Relaxed surfaces of Pb3Pd3Bi4 (P4/m)

Miller indices refer to the conventional cell with roughly a = 6.8 Å, c = 22.5 Å. A slab's termination, or an adsorbate's site, needn't be the most stable one. Unless it was free, the lattice is the bulk crystal's, which may come from another functional.

A (001) slab (16 Bi, 12 Pb and 12 Pd atoms), relaxed in r2SCAN with the first 22 atoms held:
40
Lattice="6.8058 0 0 0 6.8058 0 0 0 35.6278" pbc="T T F"
Pb 2.092 1.307 5.976
Pb 5.499 2.092 5.976
Pb 1.307 4.714 5.976
Pb 4.714 5.499 5.976
Pd 0 0 7.596
Pd 3.403 3.403 7.586
Bi 1.711 1.693 9.204
Bi 5.112 1.711 9.204
Bi 1.693 5.095 9.204
Bi 5.095 5.112 9.204
Pd 3.403 0 10.898
Pd 0 3.403 10.898
Bi 1.703 1.7 12.64
Bi 5.106 1.703 12.64
Bi 1.7 5.103 12.64
Bi 5.103 5.106 12.64
Pd 0 0 14.339
Pd 3.403 3.403 14.339
Bi 1.703 1.7 16.038
Bi 5.106 1.703 16.038
Bi 1.7 5.103 16.038
Bi 5.103 5.106 16.038
Pd 3.403 0 17.779
Pd 0 3.403 17.779
Bi 1.692 1.699 19.458
Bi 5.107 1.692 19.458
Bi 1.699 5.114 19.458
Bi 5.114 5.107 19.458
Pd 0 0 21.119
Pd 3.403 3.403 21.162
Pb 2.282 1.175 22.733
Pb 5.631 2.282 22.733
Pb 1.175 4.524 22.733
Pb 4.524 5.631 22.733
Pd 0 0 23.974
Pb 4.592 1.212 25.676
Pb 1.212 2.214 25.676
Pb 5.593 4.592 25.676
Pb 2.214 5.593 25.676
Pd 0 0 26.777

A (001) slab with H added as an adsorbate (16 Bi, 1 H, 12 Pb and 12 Pd atoms), relaxed in r2SCAN with the first 22 atoms held:
41
Lattice="6.8058 0 0 0 6.8058 0 0 0 35.6278" pbc="T T F"
Pb 2.092 1.307 5.976
Pb 5.499 2.092 5.976
Pb 1.307 4.714 5.976
Pb 4.714 5.499 5.976
Pd 0 0 7.596
Pd 3.403 3.403 7.586
Bi 1.711 1.693 9.204
Bi 5.112 1.711 9.204
Bi 1.693 5.095 9.204
Bi 5.095 5.112 9.204
Pd 3.403 0 10.898
Pd 0 3.403 10.898
Bi 1.703 1.7 12.64
Bi 5.106 1.703 12.64
Bi 1.7 5.103 12.64
Bi 5.103 5.106 12.64
Pd 0 0 14.339
Pd 3.403 3.403 14.339
Bi 1.703 1.7 16.038
Bi 5.106 1.703 16.038
Bi 1.7 5.103 16.038
Bi 5.103 5.106 16.038
Pd 3.403 0 17.793
Pd 0 3.403 17.793
Bi 1.69 1.699 19.472
Bi 5.107 1.69 19.472
Bi 1.699 5.116 19.472
Bi 5.116 5.107 19.472
Pd 0 0 21.202
Pd 3.403 3.403 21.153
Pb 2.261 1.188 22.732
Pb 5.618 2.261 22.732
Pb 1.188 4.545 22.732
Pb 4.545 5.618 22.732
Pd 0 0 24.048
Pb 4.611 1.214 25.721
Pb 1.214 2.195 25.721
Pb 5.592 4.611 25.721
Pb 2.195 5.592 25.721
Pd 0 0 26.811
H 0 0 28.392

A (001) slab with H added as an adsorbate (16 Bi, 1 H, 12 Pb and 12 Pd atoms), relaxed in r2SCAN with the first 18 atoms held:
41
Lattice="6.8058 0 0 0 6.8058 0 0 0 35.6278" pbc="T T F"
Pd 0 0 6.33
Pb 4.597 1.215 7.464
Pb 1.215 2.209 7.464
Pb 5.591 4.597 7.464
Pb 2.209 5.591 7.464
Pd 0 0 9.114
Pb 2.267 1.158 10.429
Pb 5.648 2.267 10.429
Pb 1.158 4.538 10.429
Pb 4.538 5.648 10.429
Pd 0 0 11.939
Pd 3.403 3.403 12.008
Bi 1.692 1.698 13.666
Bi 5.108 1.692 13.666
Bi 1.698 5.114 13.666
Bi 5.114 5.108 13.666
Pd 3.403 0 15.348
Pd 0 3.403 15.348
Bi 1.705 1.705 17.102
Bi 5.108 1.707 17.108
Bi 1.709 5.106 17.1
Bi 5.107 5.105 17.102
Pd 0.005 0.01 18.774
Pd 3.414 3.407 18.794
Bi 1.714 1.712 20.487
Bi 5.119 1.71 20.496
Bi 1.714 5.119 20.481
Bi 5.121 5.117 20.488
Pd 3.415 0.008 22.24
Pd 0.027 3.427 22.221
Bi 1.759 1.753 23.91
Bi 1.706 5.103 23.942
Bi 5.155 5.152 23.913
Bi 5.133 1.727 23.956
Pd 0.092 0.054 25.549
Pd 3.463 3.492 25.564
Pb 1.454 2.263 27.14
Pb 5.682 4.861 27.148
Pb 2.482 5.885 27.069
Pb 5.017 1.609 27.207
H 1.436 4.862 28.274

A (001) slab with CO added as an adsorbate (16 Bi, 1 C, 1 O, 12 Pb and 12 Pd atoms), relaxed in r2SCAN with the first 22 atoms held:
42
Lattice="6.8058 0 0 0 6.8058 0 0 0 35.6278" pbc="T T F"
Pb 2.092 1.307 5.976
Pb 5.499 2.092 5.976
Pb 1.307 4.714 5.976
Pb 4.714 5.499 5.976
Pd 0 0 7.596
Pd 3.403 3.403 7.586
Bi 1.711 1.693 9.204
Bi 5.112 1.711 9.204
Bi 1.693 5.095 9.204
Bi 5.095 5.112 9.204
Pd 3.403 0 10.898
Pd 0 3.403 10.898
Bi 1.703 1.7 12.64
Bi 5.106 1.703 12.64
Bi 1.7 5.103 12.64
Bi 5.103 5.106 12.64
Pd 0 0 14.339
Pd 3.403 3.403 14.339
Bi 1.703 1.7 16.038
Bi 5.106 1.703 16.038
Bi 1.7 5.103 16.038
Bi 5.103 5.106 16.038
Pd 3.403 0.001 17.79
Pd 0 3.404 17.79
Bi 1.693 1.699 19.467
Bi 5.109 1.694 19.467
Bi 1.697 5.116 19.467
Bi 5.114 5.111 19.467
Pd 3.404 3.406 21.141
Pd 0.001 0.003 21.223
Pb 2.278 1.18 22.718
Pb 5.632 2.281 22.717
Pb 1.177 4.534 22.718
Pb 4.531 5.634 22.718
Pd 0.002 0.005 24.116
Pb 4.59 1.263 25.638
Pb 1.261 2.226 25.637
Pb 5.554 4.591 25.637
Pb 2.225 5.556 25.636
Pd 0.006 0.006 26.836
C 0.007 6.802 28.737
O 0.01 6.797 29.879

A (112) slab (32 Bi, 24 Pb and 24 Pd atoms), relaxed in r2SCAN with the first 38 atoms held:
80
Lattice="9.6249 0 0 0 24.6261 0 0 0 25.674" pbc="T T F"
Bi 4.817 23.764 10.826
Bi 9.62 23.756 10.844
Pb 7.203 20.147 11.063
Pd 0 18.46 11.199
Bi 2.406 6.354 11.284
Bi 7.219 6.352 11.288
Pb 7.171 16.823 11.281
Pd 2.406 0.682 11.492
Pd 7.219 0.682 11.492
Pb 5.597 13.43 11.66
Pb 8.841 13.418 11.689
Bi 0.002 2.285 12.173
Bi 4.81 2.285 12.173
Pd 0 21.23 12.375
Pd 4.812 21.294 12.402
Pb 2.422 19.534 12.507
Bi 2.416 9.503 12.628
Bi 7.209 9.506 12.62
Pb 4.097 16.181 12.793
Pb 0.716 16.143 12.881
Bi 2.397 22.821 13.046
Bi 7.228 22.818 13.054
Pb 2.39 12.79 13.167
Pd 0 11.03 13.272
Pd 4.812 11.094 13.299
Bi 0.002 5.413 13.501
Bi 4.81 5.412 13.501
Pb 5.597 18.906 13.985
Pb 8.841 18.894 14.014
Pd 2.406 7.016 14.182
Pd 7.219 7.016 14.182
Bi 2.406 1.344 14.39
Bi 7.219 1.346 14.386
Pb 7.266 15.501 14.393
Pd 4.812 13.864 14.475
Pb 7.235 12.177 14.611
Bi 4.817 8.568 14.831
Bi 9.62 8.561 14.848
Pb 0.596 15.104 7.482
Bi 7.314 11.186 8.203
Bi 2.429 11.269 8.265
Pb 8.687 17.838 8.511
Pb 7.228 14.491 8.571
Pd 4.966 12.657 9.007
Pd 9.573 12.776 9.004
Bi 4.804 7.144 9.111
Bi 9.621 7.161 9.116
Pb 2.134 17.346 9.582
Pd 2.402 8.794 9.761
Pd 7.237 8.77 9.759
Pb 1.024 20.674 9.769
Pb 2.512 13.963 10.035
Bi 2.399 3.209 10.083
Bi 7.218 3.217 10.076
Bi 4.819 10.24 10.323
Bi 0.023 10.275 10.31
Pd 9.526 15.602 10.267
Pd 4.812 4.757 10.693
Pd 9.62 4.763 10.688
Pd 0.001 2.941 14.981
Pd 4.817 2.935 14.986
Pd 4.912 16.722 15.408
Bi 4.789 22.049 15.364
Bi 9.618 22.084 15.351
Bi 2.413 4.489 15.591
Bi 7.22 4.48 15.598
Pb 2.3 18.361 15.639
Pb 3.788 11.65 15.905
Pd 2.411 23.531 15.913
Pd 7.2 23.554 15.915
Pb 2.678 14.978 16.092
Bi 4.816 0.537 16.558
Bi 0.009 0.554 16.563
Pd 4.864 19.549 16.67
Pd 9.472 19.667 16.667
Pb 7.209 17.833 17.103
Pb 5.75 14.486 17.163
Bi 2.384 21.055 17.409
Bi 7.123 21.139 17.471
Pb 4.217 17.22 18.192

A (112) slab with H added as an adsorbate (32 Bi, 1 H, 24 Pb and 24 Pd atoms), relaxed in r2SCAN with the first 41 atoms held:
81
Lattice="9.6249 0 0 0 24.6261 0 0 0 25.674" pbc="T T F"
Pb 0.596 15.104 6.232
Bi 7.314 11.186 6.953
Bi 2.429 11.269 7.015
Pb 7.228 14.491 7.321
Pb 8.687 17.838 7.261
Pd 4.966 12.657 7.757
Pd 9.573 12.776 7.754
Bi 4.804 7.144 7.861
Bi 9.621 7.161 7.866
Pb 2.134 17.346 8.332
Pd 2.402 8.794 8.511
Pd 7.237 8.77 8.509
Pb 1.024 20.674 8.519
Bi 2.399 3.209 8.833
Bi 7.218 3.217 8.826
Pb 2.512 13.963 8.785
Pd 9.526 15.602 9.017
Bi 4.819 10.24 9.073
Bi 0.023 10.275 9.06
Pd 4.812 4.757 9.443
Pd 9.62 4.763 9.438
Bi 4.817 23.764 9.576
Bi 9.62 23.756 9.594
Pb 7.203 20.147 9.813
Pd 0 18.46 9.949
Bi 2.406 6.354 10.034
Bi 7.219 6.352 10.038
Pb 7.171 16.823 10.031
Pd 2.406 0.682 10.242
Pd 7.219 0.682 10.242
Pb 5.597 13.43 10.41
Pb 8.841 13.418 10.439
Bi 0.002 2.285 10.923
Bi 4.81 2.285 10.923
Pd 0 21.23 11.125
Pd 4.812 21.294 11.152
Pb 2.422 19.534 11.257
Bi 2.416 9.503 11.378
Bi 7.209 9.506 11.37
Pb 4.097 16.181 11.543
Pb 0.716 16.143 11.631
Bi 2.392 22.865 11.623
Bi 7.197 22.897 11.656
Pd 9.616 10.976 11.911
Pb 2.375 12.799 11.915
Pd 4.818 11.108 12
Bi 4.797 5.446 12.447
Bi 9.614 5.479 12.446
Pb 5.652 19.066 12.602
Pb 8.851 18.945 12.668
Pd 2.382 7.035 12.921
Pd 7.21 7.06 12.903
Pb 7.37 15.623 13.134
Pd 4.835 13.884 13.173
Bi 2.388 1.49 13.337
Bi 7.217 1.526 13.329
Pb 7.272 12.193 13.381
Bi 4.783 8.544 13.544
Bi 9.62 8.6 13.519
Pd 4.8 2.999 13.875
Pd 9.619 3.018 13.864
Bi 4.777 22.175 14.036
Bi 9.608 22.171 14.006
Pd 4.997 16.884 14.064
Pb 2.3 18.398 14.366
Bi 2.396 4.585 14.531
Bi 7.211 4.593 14.534
Pd 2.388 23.581 14.615
Pd 7.202 23.629 14.603
Pb 4.288 11.614 14.827
Pb 2.816 15.094 14.796
H 6.28 11.387 15.096
Pd 4.853 19.657 15.303
Pd 9.457 19.744 15.322
Bi 4.802 0.555 15.406
Bi 9.619 0.571 15.399
Pb 5.914 14.684 15.828
Pb 7.217 17.953 15.856
Bi 2.349 21.1 16.067
Bi 7.121 21.218 16.125
Pb 4.263 17.328 16.893

A (112) slab with H added as an adsorbate (32 Bi, 1 H, 24 Pb and 24 Pd atoms), relaxed in r2SCAN with the first 41 atoms held:
81
Lattice="9.6249 0 0 0 24.6261 0 0 0 25.674" pbc="T T F"
Pb 0.596 15.104 6.232
Bi 7.314 11.186 6.953
Bi 2.429 11.269 7.015
Pb 7.228 14.491 7.321
Pb 8.687 17.838 7.261
Pd 4.966 12.657 7.757
Pd 9.573 12.776 7.754
Bi 4.804 7.144 7.861
Bi 9.621 7.161 7.866
Pb 2.134 17.346 8.332
Pd 2.402 8.794 8.511
Pd 7.237 8.77 8.509
Pb 1.024 20.674 8.519
Bi 2.399 3.209 8.833
Bi 7.218 3.217 8.826
Pb 2.512 13.963 8.785
Pd 9.526 15.602 9.017
Bi 4.819 10.24 9.073
Bi 0.023 10.275 9.06
Pd 4.812 4.757 9.443
Pd 9.62 4.763 9.438
Bi 4.817 23.764 9.576
Bi 9.62 23.756 9.594
Pb 7.203 20.147 9.813
Pd 0 18.46 9.949
Bi 2.406 6.354 10.034
Bi 7.219 6.352 10.038
Pb 7.171 16.823 10.031
Pd 2.406 0.682 10.242
Pd 7.219 0.682 10.242
Pb 5.597 13.43 10.41
Pb 8.841 13.418 10.439
Bi 0.002 2.285 10.923
Bi 4.81 2.285 10.923
Pd 0 21.23 11.125
Pd 4.812 21.294 11.152
Pb 2.422 19.534 11.257
Bi 2.416 9.503 11.378
Bi 7.209 9.506 11.37
Pb 4.097 16.181 11.543
Pb 0.716 16.143 11.631
Bi 2.397 22.864 11.624
Bi 7.213 22.89 11.653
Pd 9.61 11 11.884
Pb 2.336 12.83 11.935
Pd 4.84 11.097 11.974
Bi 4.795 5.48 12.452
Bi 9.62 5.499 12.451
Pb 5.663 19.048 12.614
Pb 8.839 18.947 12.68
Pd 2.39 7.057 12.934
Pd 7.216 7.066 12.911
Pd 4.945 13.952 13.103
Pb 7.467 15.628 13.163
Bi 2.388 1.516 13.316
Bi 7.214 1.532 13.31
Pb 7.29 12.2 13.298
Bi 9.623 8.62 13.521
Bi 4.813 8.594 13.574
Pd 4.8 3.02 13.864
Pd 9.613 3.025 13.853
Bi 9.606 22.123 14.031
Bi 4.779 22.173 14.026
Pd 5.062 16.829 14.074
Pb 2.37 18.409 14.32
Bi 2.398 4.593 14.538
Bi 7.206 4.603 14.53
Pb 3.94 11.771 14.6
Pd 2.384 23.606 14.591
Pd 7.199 23.631 14.576
Pb 2.818 15.037 14.775
Pd 4.789 19.645 15.336
Bi 4.803 0.563 15.375
Bi 9.62 0.556 15.371
Pd 9.494 19.655 15.466
Pb 5.887 14.566 15.813
H 0.72 18.284 15.819
Pb 7.205 17.96 15.89
Bi 2.381 21.167 16.086
Bi 7.123 21.212 16.103
Pb 4.299 17.27 16.894

A (112) slab with H added as an adsorbate (32 Bi, 1 H, 24 Pb and 24 Pd atoms), relaxed in r2SCAN with the first 41 atoms held:
81
Lattice="9.6249 0 0 0 24.6261 0 0 0 25.674" pbc="T T F"
Pb 0.596 15.104 6.232
Bi 7.314 11.186 6.953
Bi 2.429 11.269 7.015
Pb 7.228 14.491 7.321
Pb 8.687 17.838 7.261
Pd 4.966 12.657 7.757
Pd 9.573 12.776 7.754
Bi 4.804 7.144 7.861
Bi 9.621 7.161 7.866
Pb 2.134 17.346 8.332
Pd 2.402 8.794 8.511
Pd 7.237 8.77 8.509
Pb 1.024 20.674 8.519
Bi 2.399 3.209 8.833
Bi 7.218 3.217 8.826
Pb 2.512 13.963 8.785
Pd 9.526 15.602 9.017
Bi 4.819 10.24 9.073
Bi 0.023 10.275 9.06
Pd 4.812 4.757 9.443
Pd 9.62 4.763 9.438
Bi 4.817 23.764 9.576
Bi 9.62 23.756 9.594
Pb 7.203 20.147 9.813
Pd 0 18.46 9.949
Bi 2.406 6.354 10.034
Bi 7.219 6.352 10.038
Pb 7.171 16.823 10.031
Pd 2.406 0.682 10.242
Pd 7.219 0.682 10.242
Pb 5.597 13.43 10.41
Pb 8.841 13.418 10.439
Bi 0.002 2.285 10.923
Bi 4.81 2.285 10.923
Pd 0 21.23 11.125
Pd 4.812 21.294 11.152
Pb 2.422 19.534 11.257
Bi 2.416 9.503 11.378
Bi 7.209 9.506 11.37
Pb 4.097 16.181 11.543
Pb 0.716 16.143 11.631
Bi 2.379 22.853 11.62
Bi 7.206 22.887 11.653
Pd 9.61 10.997 11.885
Pb 2.338 12.831 11.915
Pd 4.834 11.086 11.965
Bi 0 5.487 12.451
Bi 4.801 5.47 12.458
Pb 5.624 19.053 12.628
Pb 8.821 18.964 12.662
Pd 2.395 7.048 12.932
Pd 7.223 7.06 12.905
Pd 4.91 13.953 13.118
Pb 7.432 15.655 13.16
Bi 2.401 1.489 13.341
Bi 7.222 1.525 13.323
Pb 7.265 12.221 13.26
Bi 0.004 8.614 13.519
Bi 4.815 8.587 13.574
Pd 4.809 2.998 13.869
Pd 9.624 3.005 13.857
Bi 4.817 22.196 14.01
Bi 9.619 22.177 13.99
Pd 4.993 16.84 14.076
Pb 2.31 18.357 14.325
Bi 2.407 4.576 14.529
Bi 7.22 4.59 14.529
Pb 3.905 11.75 14.581
Pd 2.386 23.566 14.623
Pd 7.228 23.618 14.58
Pb 2.78 15.035 14.778
Pd 4.824 19.622 15.315
Bi 4.814 0.547 15.406
Bi 9.623 0.563 15.405
Pd 9.477 19.7 15.354
Pb 5.856 14.586 15.816
Pb 7.205 17.912 15.846
Bi 2.407 21.083 16.104
Bi 7.067 21.195 16.112
H 0.421 20.147 16.807
Pb 4.26 17.279 16.893

A (112) slab with CO added as an adsorbate (32 Bi, 1 C, 1 O, 24 Pb and 24 Pd atoms), relaxed in r2SCAN with the first 41 atoms held:
82
Lattice="9.6249 0 0 0 24.6261 0 0 0 25.674" pbc="T T F"
Pb 0.596 15.104 6.232
Bi 7.314 11.186 6.953
Bi 2.429 11.269 7.015
Pb 7.228 14.491 7.321
Pb 8.687 17.838 7.261
Pd 4.966 12.657 7.757
Pd 9.573 12.776 7.754
Bi 4.804 7.144 7.861
Bi 9.621 7.161 7.866
Pb 2.134 17.346 8.332
Pd 2.402 8.794 8.511
Pd 7.237 8.77 8.509
Pb 1.024 20.674 8.519
Bi 2.399 3.209 8.833
Bi 7.218 3.217 8.826
Pb 2.512 13.963 8.785
Pd 9.526 15.602 9.017
Bi 4.819 10.24 9.073
Bi 0.023 10.275 9.06
Pd 4.812 4.757 9.443
Pd 9.62 4.763 9.438
Bi 4.817 23.764 9.576
Bi 9.62 23.756 9.594
Pb 7.203 20.147 9.813
Pd 0 18.46 9.949
Bi 2.406 6.354 10.034
Bi 7.219 6.352 10.038
Pb 7.171 16.823 10.031
Pd 2.406 0.682 10.242
Pd 7.219 0.682 10.242
Pb 5.597 13.43 10.41
Pb 8.841 13.418 10.439
Bi 0.002 2.285 10.923
Bi 4.81 2.285 10.923
Pd 0 21.23 11.125
Pd 4.812 21.294 11.152
Pb 2.422 19.534 11.257
Bi 2.416 9.503 11.378
Bi 7.209 9.506 11.37
Pb 4.097 16.181 11.543
Pb 0.716 16.143 11.631
Bi 2.397 22.871 11.635
Bi 7.241 22.898 11.659
Pd 9.614 10.999 11.882
Pb 2.321 12.837 11.881
Pd 4.838 11.082 11.961
Bi 4.803 5.475 12.449
Bi 0.003 5.503 12.453
Pb 5.671 19.055 12.606
Pb 8.9 18.949 12.725
Pd 2.401 7.059 12.936
Pd 7.222 7.067 12.909
Pd 4.841 13.918 13.125
Pb 7.406 15.594 13.129
Bi 2.395 1.504 13.307
Bi 7.235 1.522 13.314
Pb 7.256 12.212 13.26
Bi 0.001 8.615 13.524
Bi 4.813 8.594 13.58
Pd 0.003 3.027 13.859
Pd 4.817 3.012 13.854
Pd 4.962 16.854 14.039
Bi 4.834 22.194 13.989
Bi 0.005 22.023 14.106
Pb 2.374 18.47 14.388
Bi 2.409 4.59 14.529
Bi 7.217 4.594 14.525
Pb 3.818 11.719 14.551
Pd 2.41 23.602 14.58
Pd 7.26 23.621 14.595
Pb 2.722 15.092 14.757
Pd 4.918 19.653 15.306
Bi 0.028 0.531 15.363
Bi 4.833 0.565 15.368
Pb 7.25 17.942 15.66
Pb 5.789 14.587 15.791
Pd 0.076 19.872 15.9
Bi 2.632 21.259 16.161
Bi 7.098 21.281 16.201
Pb 4.3 17.289 16.852
C 0.312 18.937 17.561
O 0.488 18.496 18.601

A (112) slab (32 Bi, 24 Pb and 24 Pd atoms), relaxed in r2SCAN with the first 41 atoms held:
80
Lattice="9.6249 0 0 0 24.6261 0 0 0 25.674" pbc="T T F"
Pb 0.596 15.104 6.232
Bi 7.314 11.186 6.953
Bi 2.429 11.269 7.015
Pb 7.228 14.491 7.321
Pb 8.687 17.838 7.261
Pd 4.966 12.657 7.757
Pd 9.573 12.776 7.754
Bi 4.804 7.144 7.861
Bi 9.621 7.161 7.866
Pb 2.134 17.346 8.332
Pd 2.402 8.794 8.511
Pd 7.237 8.77 8.509
Pb 1.024 20.674 8.519
Bi 2.399 3.209 8.833
Bi 7.218 3.217 8.826
Pb 2.512 13.963 8.785
Pd 9.526 15.602 9.017
Bi 4.819 10.24 9.073
Bi 0.023 10.275 9.06
Pd 4.812 4.757 9.443
Pd 9.62 4.763 9.438
Bi 4.817 23.764 9.576
Bi 9.62 23.756 9.594
Pb 7.203 20.147 9.813
Pd 0 18.46 9.949
Bi 2.406 6.354 10.034
Bi 7.219 6.352 10.038
Pb 7.171 16.823 10.031
Pd 2.406 0.682 10.242
Pd 7.219 0.682 10.242
Pb 5.597 13.43 10.41
Pb 8.841 13.418 10.439
Bi 0.002 2.285 10.923
Bi 4.81 2.285 10.923
Pd 0 21.23 11.125
Pd 4.812 21.294 11.152
Pb 2.422 19.534 11.257
Bi 2.416 9.503 11.378
Bi 7.209 9.506 11.37
Pb 4.097 16.181 11.543
Pb 0.716 16.143 11.631
Bi 2.396 22.866 11.626
Bi 7.196 22.895 11.654
Pd 9.611 10.998 11.885
Pb 2.33 12.832 11.903
Pd 4.838 11.089 11.961
Bi 4.8 5.472 12.453
Bi 9.623 5.494 12.453
Pb 5.65 19.051 12.594
Pb 8.853 18.942 12.67
Pd 2.397 7.055 12.932
Pd 7.221 7.064 12.907
Pd 4.884 13.95 13.134
Pb 7.424 15.638 13.146
Bi 2.391 1.5 13.331
Bi 7.219 1.527 13.325
Pb 7.262 12.221 13.262
Bi 0.002 8.614 13.52
Bi 4.815 8.593 13.576
Pd 4.804 3.011 13.866
Pd 9.621 3.022 13.86
Bi 4.786 22.162 14.042
Bi 9.613 22.188 14.001
Pd 5.017 16.861 14.064
Pb 2.33 18.4 14.359
Bi 2.406 4.594 14.533
Bi 7.211 4.596 14.53
Pb 3.87 11.738 14.564
Pd 2.4 23.589 14.611
Pd 7.202 23.632 14.605
Pb 2.774 15.079 14.787
Pd 4.883 19.633 15.303
Pd 9.494 19.756 15.302
Bi 0.006 0.573 15.397
Bi 4.808 0.565 15.394
Pb 5.839 14.595 15.817
Pb 7.253 17.94 15.81
Bi 2.374 21.113 16.066
Bi 7.143 21.209 16.12
Pb 4.29 17.296 16.872
